Relaxed surfaces of GaNi3 (Pm-3m)

Miller indices refer to the conventional cell with roughly a = 3.5 Å. A slab's termination, or an adsorbate's site, needn't be the most stable one. Unless it was free, the lattice is the bulk crystal's, which may come from another functional.

A (111) slab (4 Ga and 12 Ni atoms, net moment 3.7 μB), relaxed in RPBE:
16
Lattice="5.1172 0 0 2.5586 4.4316 0 0 0 20.2473" pbc="T T F"
Ga 5.117 2.954 6.891
Ni 1.274 0.736 7.064
Ni 3.843 0.736 7.064
Ni 2.559 2.96 7.064
Ga 2.559 1.477 9.11
Ni 5.117 1.491 9.083
Ni 3.849 3.686 9.083
Ni 6.385 3.686 9.083
Ga 0 0 11.137
Ni 3.849 2.222 11.165
Ni 6.385 2.222 11.165
Ni 5.117 4.418 11.165
Ni 1.284 0.741 13.184
Ni 3.833 0.741 13.184
Ni 2.559 2.949 13.184
Ga 5.117 2.954 13.356

A (111) slab with H added as an adsorbate (4 Ga, 1 H and 12 Ni atoms, net moment 2.9 μB), relaxed in RPBE with the first 8 atoms held:
17
Lattice="5.1172 0 0 2.5586 4.4316 0 0 0 20.2473" pbc="T T F"
Ga 5.117 2.954 5.641
Ni 1.274 0.736 5.814
Ni 3.843 0.736 5.814
Ni 2.559 2.96 5.814
Ni 5.117 1.491 7.833
Ni 3.849 3.686 7.833
Ni 6.385 3.686 7.833
Ga 2.559 1.477 7.86
Ga 0 0 9.891
Ni 3.845 2.22 9.916
Ni 6.389 2.22 9.916
Ni 5.117 4.423 9.916
Ni 1.28 0.739 11.964
Ni 3.837 0.739 11.964
Ni 2.559 2.954 11.964
Ga 5.117 2.954 12.078
H 0 0 12.842

A (111) slab with H added as an adsorbate (4 Ga, 1 H and 12 Ni atoms, net moment 2.6 μB), relaxed in RPBE with the first 8 atoms held:
17
Lattice="5.1172 0 0 2.5586 4.4316 0 0 0 20.2473" pbc="T T F"
Ga 5.117 2.954 5.641
Ni 1.274 0.736 5.814
Ni 3.843 0.736 5.814
Ni 2.559 2.96 5.814
Ni 5.117 1.491 7.833
Ni 3.849 3.686 7.833
Ni 6.385 3.686 7.833
Ga 2.559 1.477 7.86
Ga 0 0 9.896
Ni 3.849 2.222 9.908
Ni 6.385 2.222 9.908
Ni 5.117 4.419 9.908
Ni 1.263 0.729 11.972
Ni 3.855 0.729 11.972
Ni 2.559 2.974 11.972
Ga 5.117 2.954 12.086
H 2.559 1.477 12.731
